Relaxed crystal structures

BiAuO3 (Pnma), relaxed in r2SCAN+rVV10:
{"group": "Pnma", "cell": {"a": 7.458, "b": 6.935, "c": 5.59}, "sites": [["Bi", "4c", 0.0915, 0.25, 0.4824], ["Au", "4a", 0, 0, 0], ["O", "4c", 0.4291, 0.25, 0.657], ["O", "8d", 0.1212, 0.5467, 0.6875]]}

BiCd2AlO6 (R3), relaxed in r2SCAN+rVV10:
{"group": "R3", "cell": {"a": 5.346, "c": 14.896}, "sites": [["Bi", "3a", 0, 0, 0], ["Cd", "3a", 0, 0, 0.2095], ["Cd", "3a", 0, 0, 0.4772], ["Al", "3a", 0, 0, 0.69], ["O", "9b", 0.0054, 0.3888, 0.4217], ["O", "9b", 0.0173, 0.7264, 0.6049]]}

BiCd2AlO6 (P21/c), relaxed in r2SCAN+rVV10:
{"group": "P2_1/n", "cell": {"a": 5.379, "b": 5.482, "c": 7.745, "beta": 89.53}, "sites": [["Cd", "4e", 0.9877, 0.0447, 0.2485], ["Al", "2c", 0, 0.5, 0], ["Bi", "2b", 0.5, 0, 0], ["O", "4e", 0.1069, 0.4574, 0.2382], ["O", "4e", 0.7109, 0.3094, 0.056], ["O", "4e", 0.1855, 0.2134, 0.9422]]}
